Relaxed crystal structures

YbPt4Ge12 (Im-3), relaxed in r2SCAN:
{"group": "Im-3", "cell": {"a": 8.642}, "sites": [["Yb", "2a", 0, 0, 0], ["Pt", "8c", 0.25, 0.25, 0.25], ["Ge", "24g", 0, 0.1491, 0.3528]]}
